Relaxed structures from a DFT study of 3-hexyne adsorbed on TiN(111), with a full layer of O in the places of the next N, and H on one O in three

They can include metastable forms and reference structures, such as a clean host or a free molecule. Learned potentials proposed many of the starting structures, and made any amorphous part.

A slab (C6H17N63O42Ti84), relaxed in vdW-DF2 with the first 84 atoms held:
212
Lattice="14.0279 0 0 -7.014 12.1485 0 0 0 34.8432" pbc="T T F"
O 4.676 0 5.124
O 1.669 0.579 5.124
O 12.692 1.157 5.124
O 9.686 1.736 5.124
O 6.68 2.314 5.124
O 3.674 2.892 5.124
O 0.668 3.471 5.124
O -2.338 4.049 5.124
O 8.684 4.628 5.124
O 5.678 5.206 5.124
O 2.672 5.785 5.124
O -0.334 6.364 5.124
O -3.34 6.942 5.124
O 7.682 7.52 5.124
O 4.676 8.099 5.124
O 1.67 8.677 5.124
O -1.336 9.256 5.124
O -4.342 9.835 5.124
O 6.68 10.413 5.124
O 3.674 10.992 5.124
O 0.668 11.57 5.124
Ti 9.352 0 6.098
Ti 6.346 0.579 6.098
Ti 3.34 1.157 6.098
Ti 0.334 1.736 6.098
Ti 11.356 2.314 6.098
Ti 8.35 2.892 6.098
Ti 5.344 3.471 6.098
Ti 2.338 4.049 6.098
Ti -0.668 4.628 6.098
Ti 10.354 5.206 6.098
Ti 7.348 5.785 6.098
Ti 4.342 6.364 6.098
Ti 1.336 6.942 6.098
Ti -1.67 7.52 6.098
Ti -4.676 8.099 6.098
Ti 6.346 8.677 6.098
Ti 3.34 9.256 6.098
Ti 0.334 9.835 6.098
Ti -2.672 10.413 6.098
Ti -5.678 10.992 6.098
Ti 5.344 11.57 6.098
N 0 0 7.348
N 11.022 0.579 7.348
N 8.016 1.157 7.348
N 5.01 1.736 7.348
N 2.005 2.314 7.348
N -1.002 2.892 7.348
N 10.02 3.471 7.348
N 7.014 4.049 7.348
N 4.008 4.628 7.348
N 1.002 5.206 7.348
N -2.004 5.785 7.348
N 9.018 6.364 7.348
N 6.013 6.942 7.348
N 3.006 7.52 7.348
N 0 8.099 7.348
N -3.006 8.677 7.348
N 8.016 9.256 7.348
N 5.01 9.835 7.348
N 2.005 10.413 7.348
N -1.002 10.992 7.348
N -4.008 11.57 7.348
Ti 4.676 0 8.597
Ti 1.669 0.579 8.597
Ti 12.692 1.157 8.597
Ti 9.686 1.736 8.597
Ti 6.68 2.314 8.597
Ti 3.674 2.892 8.597
Ti 0.668 3.471 8.597
Ti -2.338 4.049 8.597
Ti 8.684 4.628 8.597
Ti 5.678 5.206 8.597
Ti 2.672 5.785 8.597
Ti -0.334 6.364 8.597
Ti -3.34 6.942 8.597
Ti 7.682 7.52 8.597
Ti 4.676 8.099 8.597
Ti 1.67 8.677 8.597
Ti -1.336 9.256 8.597
Ti -4.342 9.835 8.597
Ti 6.68 10.413 8.597
Ti 3.674 10.992 8.597
Ti 0.668 11.57 8.597
N -0.666 4.624 9.85
N 4.344 6.358 9.85
N -4.674 8.094 9.85
N 6.345 8.679 9.849
N 3.347 9.256 9.849
N 5.346 11.565 9.849
N 9.35 0.002 9.85
N 6.353 0.579 9.851
N 3.342 1.152 9.85
N 0.333 1.738 9.85
N 11.364 2.315 9.85
N 8.352 2.887 9.85
N 5.343 3.473 9.851
N 2.345 4.05 9.85
N 10.353 5.208 9.85
N 7.356 5.785 9.85
N 1.334 6.944 9.85
N -1.663 7.521 9.85
N 0.336 9.829 9.85
N -2.673 10.415 9.851
N -5.67 10.992 9.85
Ti 11.028 0.578 11.093
Ti 8.021 1.156 11.128
Ti 5.016 1.732 11.096
Ti 2.009 2.312 11.095
Ti -0.996 2.893 11.127
Ti 10.025 3.468 11.096
Ti 7.019 4.047 11.096
Ti 4.013 4.627 11.127
Ti 1.008 5.204 11.095
Ti -2 5.784 11.095
Ti 9.024 6.362 11.127
Ti 6.019 6.938 11.092
Ti 3.01 7.519 11.095
Ti 0.004 8.098 11.128
Ti -3 8.675 11.095
Ti 8.021 9.254 11.094
Ti 5.014 9.834 11.126
Ti 2.01 10.409 11.094
Ti -0.997 10.99 11.096
Ti -4.003 11.569 11.128
Ti -7.008 12.146 11.095
N 1.682 0.569 12.365
N 12.697 1.165 12.364
N 9.68 1.732 12.364
N 6.692 2.305 12.366
N 3.68 2.9 12.366
N 0.662 3.466 12.365
N -2.326 4.041 12.365
N 8.69 4.636 12.366
N 5.672 5.201 12.364
N 2.683 5.776 12.364
N -0.328 6.372 12.366
N -3.346 6.937 12.365
N 7.693 7.511 12.363
N 4.68 8.106 12.361
N 1.666 8.673 12.366
N -1.324 9.247 12.366
N -4.336 9.843 12.365
N 6.676 10.409 12.36
N 3.685 10.982 12.361
N 0.673 11.578 12.364
N -2.344 12.143 12.366
Ti 6.259 0.546 13.585
Ti 3.36 1.247 13.582
Ti 0.407 1.672 13.578
Ti 11.27 2.28 13.581
Ti 8.371 2.983 13.584
Ti 5.419 3.409 13.579
Ti 2.25 4.017 13.582
Ti -0.647 4.719 13.58
Ti 10.428 5.144 13.58
Ti 7.261 5.755 13.581
Ti 4.363 6.452 13.576
Ti 1.412 6.882 13.578
Ti -1.757 7.489 13.584
Ti -4.656 8.188 13.578
Ti 6.413 8.623 13.572
Ti 3.26 9.226 13.59
Ti 0.357 9.924 13.58
Ti -2.597 10.35 13.579
Ti -5.767 10.959 13.585
Ti 5.364 11.649 13.578
Ti 2.412 12.089 13.569
O 11.029 0.575 14.604
O 5.016 1.733 14.607
O 2.009 2.311 14.606
O 10.028 3.466 14.608
O 7.02 4.049 14.608
O 1.009 5.204 14.605
O -1.997 5.782 14.607
O 6.018 6.94 14.603
O 3.016 7.517 14.607
O -3.001 8.675 14.606
O 8.021 9.252 14.603
O 2.012 10.412 14.605
O -0.994 10.988 14.606
O -7.01 12.146 14.606
O 8.023 1.152 14.723
O -0.997 2.89 14.722
O 4.013 4.625 14.722
O 9.022 6.362 14.722
O 0.006 8.097 14.722
O 5.016 9.831 14.705
O -4.004 11.566 14.722
H 8.034 1.139 15.693
H -0.988 2.897 15.692
H 4.007 4.618 15.692
H 9.019 6.366 15.693
H 0.011 8.095 15.692
H 5.027 9.825 15.69
H -4.006 11.563 15.692
H 7.705 8.283 16.922
H 2.423 11.33 16.947
H 11.774 0.159 16.969
H 5.366 7.322 16.964
H 9.518 0.74 17.802
H 7.623 6.725 17.782
C 7.313 7.774 17.804
C 5.763 7.856 17.832
C 5.261 9.238 17.822
C 4.878 10.388 17.822
C 2.822 11.842 17.825
C 4.372 11.768 17.839
H 11.771 0.13 18.728
H 5.384 7.346 18.724
H 7.743 8.241 18.692
H 2.402 11.374 18.718
